Relaxed structures from a DFT study of interstitial H near the interface of amorphous HfO2 on amorphous SiO2

They can include metastable forms and reference structures, such as a clean host or a free molecule. Learned potentials proposed many of the starting structures, and made any amorphous part.

A periodic cell (HHf80O300Si70, charge +1), relaxed in HSE06:
451
Lattice="11 11 0 -11 11 0 0 0 24.3671" pbc="T T T"
Hf -3.017 7.373 0.134
O 7.007 14.65 0.055
O -3.964 14.676 0.059
Hf -2.959 18.344 0.138
Hf 3.382 10.8 0.22
Si -2.989 13.371 0.171
Si 8.017 13.38 0.177
Hf -7.764 10.782 0.307
O 1.079 3.307 0.543
O 0.815 19.611 0.452
O 1.214 14.29 0.565
O 0.929 8.779 0.724
Hf -6.702 7.611 0.902
Hf 4.358 7.613 0.908
O -3.956 12.254 0.922
O 7.107 12.246 0.958
O -1.697 2.841 1.085
Hf -0.48 4.697 1.115
O -1.688 13.802 1.069
Hf -0.404 15.633 1.148
O -4.802 8.037 1.194
O 6.271 8.043 1.202
Hf -0.244 21.189 1.163
O -9.539 11.269 1.321
O 1.738 11.313 1.318
H -6.281 14.986 1.326
O -2.007 8.698 1.397
O -1.949 19.732 1.384
O -2.331 5.854 1.511
Hf -3.709 10.081 1.484
Hf 7.304 10.111 1.482
Hf -0.107 10.52 1.473
O -2.287 16.839 1.486
O 3.579 9.353 1.833
O -7.572 9.35 1.883
O 4.066 11.95 1.855
O -1.988 11.143 2.002
O 9.179 11.179 2.006
O -7.096 11.985 1.956
Hf 2.111 2.163 2.085
Hf 2.321 13.173 2.052
O 0.609 5.944 2.236
O -6.422 14.594 2.199
O 0.648 16.873 2.297
O 3.423 6.782 2.478
O 4.181 14.414 2.534
O 3.441 17.734 2.494
Hf -5.251 12.871 2.683
Hf 5.691 12.985 2.722
O -5.177 10.781 2.907
O 5.885 10.831 2.932
O 0.142 12.33 2.893
O 0.214 20.086 2.924
O 0.15 9.205 3.049
O -3.604 14.002 2.983
O 7.438 14.018 3.019
Hf -1.742 1.921 3.122
O 0.304 1.926 3.106
O 2.152 3.907 3.144
Hf -1.763 12.891 3.117
O -1.152 4.172 3.229
Hf 1.588 7.716 3.176
O -1.19 15.125 3.21
Hf -3.127 15.978 3.223
Hf -3.079 5 3.277
O -3.496 9.109 3.295
O 7.571 9.157 3.28
Hf 1.631 18.622 3.256
Hf -1.687 8.298 3.398
O 1.483 14.45 3.388
Hf -1.643 19.297 3.436
Hf -7.306 10.512 3.545
Hf 3.754 10.505 3.48
O -5.033 16.524 3.64
Hf 3.882 5.128 3.67
O -5.003 5.502 3.676
Hf 4.026 16.12 3.703
O 2.576 12.066 3.896
O -8.526 12.039 3.969
Hf 0.462 5.025 4.233
Hf 0.376 15.978 4.318
O -2.645 17.676 4.317
O -2.642 6.69 4.369
O -0.09 7.121 4.351
O 2.742 8.844 4.398
O -2.869 11.601 4.357
O 8.208 11.591 4.357
O -0.079 18.107 4.421
O -8.251 8.791 4.47
O 2.173 6.1 4.637
O -5.77 12.738 4.561
O 5.35 12.719 4.628
O 2.186 16.976 4.595
Hf 6.691 10.101 4.842
Hf -4.321 10.049 4.868
Hf 1.122 12.963 4.975
Hf 1.066 1.867 5.134
O -1.011 13.315 5.148
O -1.04 2.266 5.232
O -6.302 10.18 5.222
O 4.7 10.195 5.197
O 3.934 3.953 5.343
O -1.757 9.099 5.306
O 3.871 14.894 5.32
O -1.729 20.082 5.323
O 6.146 8.188 5.435
O -3.352 15.434 5.416
O -3.32 4.446 5.468
O 4.446 6.348 5.538
O -4.864 8.152 5.487
O 1.312 3.828 5.634
O 4.467 17.293 5.577
O 0.276 11.165 5.678
Hf -4.489 17.231 5.652
Hf -4.463 6.208 5.771
O -10.736 11.113 5.803
O 1.265 14.865 5.802
O -0.759 5.29 5.959
O -0.823 16.284 6.016
Hf -6.9 8.374 6.14
Hf 4.108 8.405 6.115
Hf -1.812 11.333 6.065
Hf 9.165 11.356 6.128
Hf -1.161 7.28 6.178
Hf -1.187 18.275 6.224
Hf 4.432 13.209 6.343
Hf -6.564 13.238 6.357
Hf -1.862 3.633 6.593
Hf 2.758 5.185 6.582
O 2.413 12.643 6.607
Hf -1.926 14.615 6.565
Hf 2.736 16.148 6.584
O -3.707 10.646 6.695
O 7.274 10.687 6.687
O -8.556 12.652 6.684
O -2.971 17.771 7.042
O -2.909 6.785 7.075
O 0.46 8.048 7.101
O -2.636 12.83 7.132
O 0.441 18.999 7.146
Hf 0.815 10.088 7.229
O 8.359 12.868 7.19
O 2.765 9.709 7.328
O -8.268 9.716 7.377
O 3.15 18.015 7.446
Hf 0.761 21.022 7.39
O 3.184 7.018 7.469
O -6.121 11.578 7.529
O 4.874 11.577 7.534
O -5.087 13.894 7.594
O 5.896 13.903 7.584
O -1.197 10.335 7.757
O 9.738 10.338 7.831
O 3.418 3.707 7.936
O -5.94 8.756 7.892
O 5.071 8.765 7.873
O 3.42 14.684 7.928
O 0.053 3.09 7.961
O 1.252 5.519 7.986
O -5.135 5.788 8.036
O -0.003 14.048 8.006
O 1.26 16.494 8.034
O -5.186 16.771 8.076
Hf -4.239 11.982 8.224
Hf 6.743 12.014 8.244
O -2.159 4.275 8.493
Hf 1.821 13.252 8.502
O -2.204 15.258 8.464
Hf 1.838 2.246 8.562
O 0.891 11.463 8.691
Hf 1.666 7.424 8.77
O -10.164 11.503 8.769
Hf 1.69 18.388 8.804
Hf -6.973 10.339 8.946
Hf 4.017 10.342 8.94
Hf -3.22 17.04 8.937
Hf -3.18 6.056 8.967
Hf -0.153 4.648 9.245
Hf -5.889 15.018 9.249
Hf 5.112 15.017 9.231
Hf -0.188 15.63 9.23
O -1.216 17.498 9.249
O -1.177 6.51 9.251
Hf -6.091 7.376 9.336
Hf 4.894 7.373 9.306
O -7.66 12.269 9.523
O 3.325 12.278 9.502
O 0.438 19.949 9.535
O 3.179 8.492 9.646
O 0.427 8.944 9.57
O -4.907 10.452 9.579
O 6.086 10.463 9.587
O -2.572 12.127 9.634
O -7.804 8.48 9.67
Hf -0.908 10.819 9.729
O 8.417 12.166 9.672
O -4.063 7.621 9.786
O 6.925 7.612 9.785
Hf 10.033 10.874 9.797
O 3.821 5.783 9.947
O 3.815 16.784 9.91
O 5.971 13.229 10.036
O -5.036 13.211 10.051
O -4.127 4.65 10.175
O -4.122 15.629 10.181
O 1.39 3.542 10.293
O 1.384 14.545 10.265
O 1.09 6.262 10.462
O 1.079 17.28 10.501
Hf -3.032 13.909 10.576
Hf 7.976 13.947 10.603
O -1.925 9.278 10.655
O 9.056 9.282 10.652
O -1.147 3.714 10.898
Hf -0.58 7.682 10.887
O -1.167 14.706 10.878
Hf -0.591 18.698 10.875
Hf -3.939 9.361 10.984
Hf 7.036 9.354 10.99
O -7.014 14.636 11.021
O 3.991 14.641 10.998
O -0.17 11.921 11.136
O -0.218 0.93 11.233
O -5.869 8.336 11.283
O 5.115 8.337 11.272
O -7.098 10.581 11.273
O 3.894 10.585 11.252
Hf -6.798 12.664 11.411
Hf 4.182 12.667 11.389
Hf 2.618 5.088 11.463
Hf 2.604 16.067 11.456
O -2.046 6.624 11.828
Hf 0.284 2.646 11.94
Hf 0.27 13.635 11.885
O -2.01 17.659 11.887
Si -6.808 9.3 12.211
Si 4.175 9.305 12.194
O -3.655 10.889 12.154
O 7.35 10.889 12.161
O 2.368 12.899 12.341
O -8.626 12.896 12.366
O -3.141 13.43 12.436
O 7.844 13.443 12.451
O 0.378 7.79 12.574
O 0.348 18.963 12.555
O -3.726 8.19 12.94
O -5.553 12.558 12.913
O 5.433 12.553 12.888
O 1.055 15.369 12.943
O 1.019 4.38 13.016
O 3.506 5.931 13.012
O 7.257 8.204 12.966
O -8.055 8.698 13.038
O 2.906 8.714 12.99
Si -3.988 12.182 13.048
Si 6.996 12.184 13.047
O 3.505 16.888 13.017
Si -2.614 7.01 13.265
Si -2.592 18.069 13.311
O -5.765 9.725 13.411
O 5.216 9.731 13.397
O 0.351 1.963 13.828
Si 1.829 12.438 13.835
O 0.32 12.969 13.774
O 1.88 10.86 13.941
Si -9.141 12.43 13.87
O -9.057 10.854 13.988
O -3.299 5.8 14.074
Si 0.052 7.572 14.128
Si -4.803 8.649 14.125
Si 6.183 8.685 14.147
O -3.267 16.87 14.145
Si 0.063 18.644 14.101
O -1.326 15.183 14.232
O -1.555 7.738 14.253
Si 2.251 9.37 14.336
O -1.539 18.818 14.292
O -1.335 4.178 14.405
Si 4.34 6.068 14.383
O -5.6 7.286 14.38
Si -8.694 9.362 14.389
Si 0.266 15.59 14.394
Si 4.353 17.029 14.38
Si 0.266 4.57 14.495
O 5.377 7.334 14.453
O -3.527 11.899 14.569
O 7.431 11.922 14.581
O -5.907 15.644 14.593
O 5.063 15.587 14.626
O 0.445 17.173 14.599
O 0.443 6.149 14.742
O 0.925 8.669 14.91
O -8.156 13.103 14.932
O 2.799 13.111 14.909
O 0.977 19.655 14.948
Si -2.565 15.775 15.116
Si -2.63 4.806 15.176
O -3.905 9.354 15.265
O 7.098 9.4 15.273
O 3.339 9.354 15.517
O -7.62 9.348 15.592
Si -3.343 10.831 15.741
Si 7.758 10.851 15.722
O -3.745 14.831 15.722
O -3.782 3.816 15.771
O 3.475 6.295 15.752
O 0.738 14.928 15.787
O 3.558 17.327 15.777
O 0.766 3.894 15.873
Si -5.357 14.941 15.949
Si 5.599 14.874 15.988
O 9.335 10.941 16.134
O -5.983 13.479 16.247
O -1.82 10.896 16.31
O 4.941 13.415 16.284
O -2.056 5.668 16.418
Si -7.512 12.999 16.406
Si 3.382 12.985 16.407
O -1.835 16.449 16.386
O 0.27 12.489 16.811
O 0.429 1.418 16.852
Si 3.402 9.957 17.006
O -4.265 11.233 16.995
O -7.719 11.53 17.009
O 3.054 11.519 16.974
Si 0.994 2.934 17.148
Si -7.609 9.94 17.09
O 7.06 11.234 17.116
Si 0.885 13.987 17.087
Si 4.172 6.183 17.217
O -5.904 15.842 17.2
O 5.054 15.759 17.247
Si 4.334 17.219 17.205
O 2.596 2.932 17.382
O -5.399 7.215 17.378
Si 10.101 11.643 17.391
O 2.483 13.939 17.36
O 4.9 9.908 17.487
Si -0.994 11.696 17.459
O 5.215 7.372 17.554
O -6.216 9.652 17.794
Si -2.103 16.728 17.944
Si -2 5.762 18.019
O 2.497 9.063 17.99
O -8.665 9.151 18.021
O -3.459 17.522 18.095
O -1.738 1.782 18.211
Si -4.829 10.321 18.179
Si 6.242 10.355 18.167
O -1.872 12.842 18.224
O 3.042 6.419 18.356
O 0.139 14.512 18.434
O 3.28 17.622 18.357
O 0.281 3.413 18.525
O -0.656 6.525 18.484
O -3.894 9.049 18.526
O 10.418 10.52 18.519
O -0.888 17.598 18.51
O -3.204 6.575 18.641
Si 6.412 7.481 18.63
O 6.984 8.991 18.627
O -0.554 10.674 18.64
O -2.164 4.299 18.655
Si -4.455 7.532 18.651
O -2.309 15.362 18.766
Si -1.221 3.075 19.046
Si -1.323 14.132 19.044
Si 2.66 7.852 19.054
Si 2.608 18.928 19.061
O -5.006 11.247 19.468
O 5.991 11.257 19.464
O 1.223 18.473 19.67
O 1.278 7.666 19.805
Si -0.263 7.263 19.863
Si -0.329 18.216 19.876
Si 9.95 10.211 20.039
O 5.965 7.024 20.125
O -5.185 7.247 20.061
Si -1.069 10.231 20.114
O 3.744 8.323 20.178
O -1.092 8.623 20.159
O -7.465 8.45 20.3
O -1.053 19.617 20.25
O -2.551 10.784 20.424
O 8.477 10.786 20.351
Si 7.061 11.5 20.631
O -1.316 2.882 20.666
Si -3.968 11.508 20.657
O -1.323 13.881 20.659
O -3.79 13.095 20.782
O 7.228 13.083 20.787
O -0.498 6.235 21.099
Si 4.781 7.513 21.12
Si -6.337 7.62 21.116
O -0.556 17.162 21.092
O -0.014 21.936 21.064
O -0.085 10.864 21.242
Si -2.632 2.858 21.616
Si -2.636 13.85 21.611
O 3.93 17.305 21.707
O 3.952 6.285 21.772
O -3.21 4.314 21.994
O 6.411 10.926 21.978
O -4.661 10.976 21.999
O -3.19 15.316 21.99
O -5.63 8.523 22.282
O 5.458 8.473 22.26
Si -10.552 11.327 22.55
O 1.049 18.509 22.518
O 1.003 1.865 22.584
O 1.013 12.87 22.61
Si -0.328 17.585 22.641
Si -0.4 6.666 22.654
O 0.956 7.601 22.719
Si 0.45 11.334 22.681
O -5.798 15.199 22.677
O 5.178 15.228 22.655
O 2.589 4.119 22.822
O 2.581 15.138 22.768
Si 3.889 5.126 22.912
O -9.255 10.29 22.934
Si 3.867 16.162 22.863
Si 6.189 9.725 22.989
Si -4.927 9.785 23.015
O 1.761 10.302 23.029
O -2.447 13.051 23.03
O 8.574 13.069 23.04
Si -4.331 4.606 23.137
O -1.668 7.512 23.103
Si -4.303 15.615 23.128
O -1.556 18.459 23.159
Si 1.903 2.832 23.54
Si 1.978 13.828 23.511
Si 1.629 19.659 23.452
O -4.24 6.127 23.578
Si 1.611 8.711 23.645
O -4.214 17.143 23.552
O -0.31 5.411 23.68
O 10.412 10.954 23.7
O -0.203 16.359 23.7
O -7.807 8.632 23.849
O 7.543 9.347 23.795
O -3.57 9.382 23.814
O 3.217 8.592 23.855
O -0.503 11.05 23.923
O 3.123 12.851 24.12
O 5.316 10.313 24.235
O -5.835 10.381 24.231
O -8.007 12.854 24.245
O 3.917 16.933 24.278
O 3.994 5.845 24.355

A periodic cell (HHf80O300Si70, net moment 1 μB), relaxed in HSE06:
451
Lattice="11 11 0 -11 11 0 0 0 24.3671" pbc="T T T"
O 7.027 14.671 0.045
O -4.044 14.601 0.074
Hf -3.06 18.326 0.144
Hf -3.119 7.337 0.207
Hf -7.574 10.57 0.224
Si -2.982 13.373 0.207
Si 7.977 13.355 0.162
Hf 3.216 10.781 0.275
O 1.19 3.326 0.538
O 0.811 8.631 0.464
O 1.136 14.314 0.577
O 0.736 19.861 0.554
Hf 4.26 7.627 0.891
O 7.024 12.238 0.925
O -1.705 2.797 1.042
Hf -6.711 7.551 0.969
O -9.284 11.487 1.016
O -3.907 12.226 0.97
Hf -0.479 4.667 1.127
O -1.701 13.836 1.114
Hf -0.432 15.697 1.146
O 6.161 8.014 1.213
Hf -0.207 10.22 1.192
O 1.48 11.298 1.327
O -4.804 7.708 1.376
O -1.993 8.755 1.389
O -2.092 19.616 1.422
Hf -0.07 21.58 1.381
O -2.321 5.836 1.482
Hf 7.275 10.066 1.502
O -2.35 16.771 1.454
Hf -3.607 10.176 1.603
O -6.948 11.849 1.82
O 3.342 9.28 1.87
O 3.911 11.871 1.899
O -7.844 9.202 2.048
O 9.035 11.119 1.962
O -1.802 11.202 2.022
Hf -8.698 13.141 2.057
Hf 2.246 13.218 2.106
O 0.62 5.862 2.283
O 0.563 17.012 2.266
O 4.264 14.318 2.45
O 3.433 6.697 2.477
O -6.827 14.365 2.522
O 3.387 17.68 2.538
Hf 5.676 12.907 2.694
Hf -5.323 12.954 2.748
O 0.173 1.342 2.83
O 0.201 9.071 2.922
O 5.776 10.761 2.906
O -5.129 10.805 2.981
O -3.587 14.004 3.02
O 7.384 13.981 2.952
O 0.188 20.229 2.972
Hf -1.76 1.883 3.081
Hf -1.701 12.95 3.15
O 0.316 12.868 3.104
O -1.207 4.118 3.187
Hf -3.172 4.954 3.212
Hf 1.631 7.604 3.232
O 1.943 14.911 3.223
Hf -3.081 15.989 3.232
Hf 1.682 18.774 3.232
O -3.424 9.138 3.34
O 7.539 9.186 3.345
O -1.155 15.174 3.25
O 1.5 3.433 3.396
Hf -1.647 8.258 3.434
Hf -1.642 19.351 3.405
Hf -7.258 10.46 3.525
Hf 3.651 10.475 3.511
Hf 3.839 15.967 3.623
O -5.008 16.502 3.631
Hf 4.025 5.103 3.693
O -5.077 5.416 3.671
O -8.449 12.014 3.862
O 2.553 12.095 3.969
Hf 0.363 4.963 4.304
O -2.668 6.646 4.302
O 8.165 11.615 4.341
Hf 0.439 16.094 4.275
O -2.658 17.71 4.305
O -0.082 7.085 4.416
O -2.788 11.587 4.361
O -0.081 18.19 4.409
O 2.717 8.763 4.468
O 2.186 5.956 4.578
O -8.279 8.839 4.585
O -5.672 12.714 4.65
O 5.385 12.659 4.646
O 2.176 17.093 4.694
Hf 6.618 10.156 4.846
Hf -4.307 10.075 4.9
Hf 1.132 1.97 4.983
O -0.984 2.321 5.124
Hf 1.088 12.935 5.095
O -6.29 10.174 5.238
O 4.621 10.192 5.215
O -1.04 13.3 5.237
O 3.874 3.892 5.319
O -1.708 9.051 5.324
O -1.704 20.128 5.333
O -3.349 4.403 5.418
O 6.12 8.217 5.444
O 3.898 14.903 5.361
O -3.334 15.468 5.45
O -4.848 8.162 5.465
O 4.49 6.3 5.553
O 4.464 17.314 5.63
Hf -4.502 6.192 5.653
O -10.705 11.172 5.671
O 1.271 14.864 5.702
Hf -4.434 17.277 5.674
O 1.268 3.864 5.803
O 0.275 11.162 5.769
O -0.82 5.271 6.006
O -0.792 16.333 5.993
Hf 4.099 8.382 6.132
Hf 9.202 11.314 6.052
Hf -1.821 11.39 6.124
Hf -1.183 7.263 6.231
Hf -6.873 8.371 6.169
Hf -1.144 18.332 6.215
Hf 4.458 13.202 6.344
Hf -6.555 13.226 6.376
Hf -1.919 3.602 6.559
Hf 2.735 5.151 6.573
O -8.573 12.641 6.605
Hf -1.887 14.667 6.58
Hf 2.765 16.191 6.59
O -3.699 10.686 6.716
O 7.292 10.659 6.683
O 2.447 12.655 6.674
O -2.968 6.743 7.042
O 0.438 8.017 7.145
O 8.39 12.817 7.132
O -2.938 17.812 7.052
O 0.485 19.064 7.138
O -2.644 12.888 7.184
Hf 0.844 21.1 7.225
Hf 0.776 10.049 7.335
O 3.135 7.017 7.421
O -8.218 9.711 7.391
O 2.738 9.713 7.373
O 4.886 11.56 7.54
O 3.21 18.015 7.535
O -6.109 11.588 7.555
O -5.088 13.918 7.607
O 5.918 13.88 7.6
O 9.825 10.33 7.755
O -1.236 10.357 7.813
O 3.427 3.688 7.927
O 5.059 8.746 7.891
O -5.907 8.775 7.919
O 0.013 3.047 8.009
O 1.258 5.497 8.026
O 0.05 14.088 7.997
O 3.419 14.708 7.966
O 1.257 16.541 8.008
O -5.181 5.757 8.112
O -5.161 16.794 8.088
Hf 6.772 11.98 8.224
Hf -4.239 12.024 8.262
Hf 1.832 2.256 8.508
O -2.193 4.253 8.461
Hf 1.849 13.259 8.545
O -2.165 15.288 8.487
O -10.101 11.474 8.689
O 0.866 11.49 8.749
Hf 1.684 7.399 8.791
Hf 1.679 18.44 8.804
Hf -3.218 6.029 8.943
Hf 4.021 10.34 8.948
Hf -3.196 17.06 8.944
Hf -6.964 10.344 8.97
Hf -0.183 4.631 9.227
O -1.21 6.5 9.242
Hf -5.879 15.037 9.243
Hf -0.151 15.662 9.242
O -1.19 17.529 9.234
Hf -6.101 7.367 9.333
Hf 4.91 7.377 9.341
Hf 5.111 15.008 9.254
O 0.436 8.95 9.55
O -7.667 12.286 9.515
O 3.34 12.271 9.527
O 6.089 10.448 9.582
O -4.887 10.476 9.605
O 8.43 12.119 9.635
O 0.43 19.963 9.598
O -7.808 8.498 9.694
O 3.19 8.479 9.664
Hf 10.104 10.814 9.726
O -2.562 12.168 9.672
O -4.061 7.607 9.797
O 6.938 7.62 9.8
Hf -0.929 10.864 9.783
O 3.8 5.792 9.918
O 3.82 16.785 9.97
O -5.021 13.233 10.054
O 5.968 13.205 10.058
O -4.11 4.618 10.193
O -4.112 15.651 10.186
O 1.393 3.547 10.269
O 1.396 14.559 10.303
O 1.076 6.277 10.493
O 1.077 17.277 10.483
O 9.063 9.286 10.647
Hf -3.011 13.947 10.607
Hf 7.973 13.902 10.579
O -1.927 9.289 10.657
O -1.16 3.701 10.878
Hf -0.587 7.69 10.875
O -1.146 14.732 10.903
Hf -0.595 18.691 10.881
Hf -3.943 9.354 10.991
Hf 7.054 9.365 10.984
O 3.989 14.633 11.031
O -6.998 14.654 11.012
O -0.164 0.919 11.136
O -0.195 11.946 11.21
O -5.865 8.343 11.286
O 5.121 8.337 11.291
O -7.085 10.596 11.268
O 3.89 10.581 11.276
Hf -6.795 12.68 11.394
Hf 4.192 12.665 11.414
Hf 2.6 5.071 11.454
Hf 2.615 16.087 11.463
O -2.046 17.632 11.84
Hf 0.277 2.631 11.883
O -2.015 6.649 11.878
Hf 0.286 13.662 11.932
Si -6.816 9.306 12.201
Si 4.179 9.302 12.215
O -3.646 10.877 12.183
O 7.336 10.888 12.164
O -8.62 12.913 12.336
O 2.372 12.897 12.381
O 7.858 13.429 12.44
O -3.136 13.433 12.456
O 0.351 7.923 12.565
O 0.348 18.86 12.569
O 7.257 8.196 12.943
O -5.552 12.56 12.902
O 5.439 12.562 12.916
O 1.048 4.361 12.954
O 3.494 5.891 13.023
O -3.741 8.19 12.968
O -8.093 8.707 12.982
O 2.93 8.705 13.043
Si 7.002 12.186 13.048
O 1.022 15.399 13.014
O 3.515 16.93 13.008
Si -3.991 12.181 13.057
Si -2.598 7.046 13.304
Si -2.625 18.024 13.268
O -5.788 9.722 13.419
O 5.216 9.73 13.418
O 0.332 1.952 13.772
Si -9.151 12.447 13.828
O 0.337 12.99 13.825
O -9.056 10.873 13.938
Si 1.833 12.425 13.874
O 1.865 10.844 13.973
O -3.272 5.841 14.128
Si 0.058 7.612 14.11
Si 6.18 8.655 14.127
O -3.309 16.806 14.068
Si 0.029 18.622 14.118
O -1.329 4.156 14.243
Si -4.811 8.671 14.151
O -1.545 7.787 14.292
Si -8.742 9.369 14.328
O -1.579 18.765 14.262
Si 0.262 4.567 14.408
Si 4.346 6.028 14.38
O 5.386 7.291 14.383
Si 2.274 9.366 14.386
O -1.327 15.202 14.412
Si 4.345 17.055 14.379
O -5.611 7.317 14.462
Si 0.27 15.613 14.485
O 0.439 6.148 14.626
O -3.556 11.921 14.592
O 7.455 11.911 14.572
O -5.937 15.587 14.625
O 5.089 15.626 14.589
O 0.435 17.195 14.71
O -8.195 13.139 14.904
O 0.905 19.715 14.902
O 0.965 8.632 14.956
O 2.831 13.055 14.951
Si -2.575 4.755 15.114
Si -2.633 15.819 15.169
O -3.888 9.387 15.27
O 7.071 9.364 15.269
O -7.664 9.311 15.516
O 3.345 9.386 15.591
O -3.756 3.813 15.724
Si -3.234 10.839 15.724
Si 7.637 10.84 15.74
O 3.467 17.277 15.738
O 0.731 3.902 15.803
O 3.554 6.318 15.782
O -3.777 14.817 15.762
Si 5.631 14.919 15.946
O 0.794 14.976 15.874
Si -5.397 14.866 15.98
O -1.655 10.921 16.131
O 5.005 13.457 16.246
O 9.164 10.898 16.294
O -6.052 13.406 16.279
O -1.851 5.438 16.382
Si -7.612 12.974 16.398
Si 3.474 12.983 16.425
O -2.077 16.701 16.404
O 0.44 12.494 16.741
O 0.272 1.461 16.818
O -7.944 11.498 16.935
Si -7.613 9.931 16.998
O 6.72 11.25 16.998
Si 0.889 2.957 17.099
Si 3.37 9.935 17.104
O -3.954 11.21 17.109
O 3.262 11.53 17.072
Si 0.999 13.987 17.127
Si 4.345 6.206 17.201
O -5.941 15.744 17.245
O 5.076 15.818 17.195
Si 4.152 17.16 17.207
O 5.616 7.198 17.347
Si -0.839 11.677 17.322
O 2.487 2.91 17.369
O 2.598 13.955 17.379
O -6.121 9.88 17.495
Si 9.998 11.673 17.452
O -5.806 7.345 17.552
O 4.781 9.629 17.77
Si -2.119 5.71 17.941
O -8.536 9.048 17.977
O 2.33 9.113 18.028
Si -2.008 16.771 18.006
O -3.493 6.469 18.098
O -1.711 12.8 18.124
Si -4.767 10.317 18.155
Si 6.162 10.312 18.163
O 9.133 12.818 18.232
O 3.006 17.397 18.328
O 3.309 6.602 18.369
O -0.343 10.603 18.435
O 0.15 3.478 18.452
O -0.915 6.601 18.499
O 7.124 9.048 18.462
O 0.276 14.415 18.521
O -0.667 17.532 18.474
Si -4.608 7.448 18.629
Si 6.554 7.54 18.616
O -4.019 8.951 18.594
O 10.414 10.619 18.609
O -2.175 15.297 18.61
O -3.208 17.57 18.654
O -2.297 4.338 18.76
Si -1.241 14.071 19.014
Si 2.634 18.83 19.035
Si -1.319 3.108 19.053
Si 2.6 7.891 19.068
O -5.008 11.204 19.468
O 5.967 11.189 19.482
O 1.226 7.379 19.663
O 1.264 18.631 19.805
Si -0.348 7.234 19.856
Si -0.932 10.279 19.91
Si -0.277 18.239 19.873
O 5.813 7.297 20.025
O -2.395 10.925 19.953
O -5.055 7.009 20.125
O -7.274 8.298 20.143
O -0.985 8.693 20.141
Si 9.919 10.217 20.103
O -1.081 19.609 20.197
O 3.505 8.438 20.312
O 8.424 10.734 20.414
Si -3.818 11.381 20.531
O -1.416 13.87 20.629
O -1.335 2.865 20.668
Si 7.017 11.47 20.659
O 7.204 13.056 20.745
O -3.834 12.94 20.903
O -0.688 6.254 21.103
Si -6.265 7.473 21.106
Si 4.673 7.635 21.097
O -0.026 10.984 21.058
O -0.544 17.181 21.077
O 10.901 10.933 21.178
Si -2.667 2.823 21.601
Si -2.698 13.813 21.629
O 3.99 6.279 21.66
O 3.9 17.226 21.702
O -4.037 10.436 21.78
O -3.237 4.282 21.957
O 6.332 10.963 22.016
O -3.362 15.247 21.975
O -5.65 8.412 22.282
O 5.374 8.51 22.274
O 0.929 7.574 22.505
O 1.099 1.853 22.605
Si -10.532 11.328 22.633
Si 0.408 11.341 22.562
O 0.944 12.881 22.619
Si -0.429 17.588 22.643
O 2.461 4.25 22.676
Si -0.476 6.686 22.657
O 5.167 15.184 22.668
O 0.923 18.523 22.668
Si 3.795 5.205 22.849
O -5.953 15.149 22.785
O 2.558 15.1 22.796
Si -4.973 9.769 22.871
O -9.273 10.237 22.895
O 1.707 10.306 22.926
Si 3.852 16.113 22.891
Si 6.073 9.764 23.027
O 8.509 13.027 23.018
Si -4.337 4.591 23.11
O -2.407 13.093 23.071
O -1.717 18.403 23.104
O -1.691 7.56 23.201
Si -4.419 15.558 23.171
O -6.084 10.835 23.336
Si 1.586 8.678 23.441
Si 1.901 2.955 23.466
O -4.22 6.127 23.487
Si 1.901 13.824 23.546
O -4.338 17.081 23.595
Si 1.524 19.696 23.556
O -0.31 5.434 23.691
O -0.621 10.936 23.71
H -6.893 13.522 23.728
O -0.299 16.342 23.675
O 3.159 8.626 23.797
O 7.424 9.348 23.821
O 10.464 11.111 23.843
O -7.892 8.541 23.913
O -3.91 9.389 24.066
O -7.734 13.159 24.05
O 5.152 10.321 24.246
O 3.008 12.825 24.189
O 3.8 5.964 24.255
O 3.925 16.883 24.298
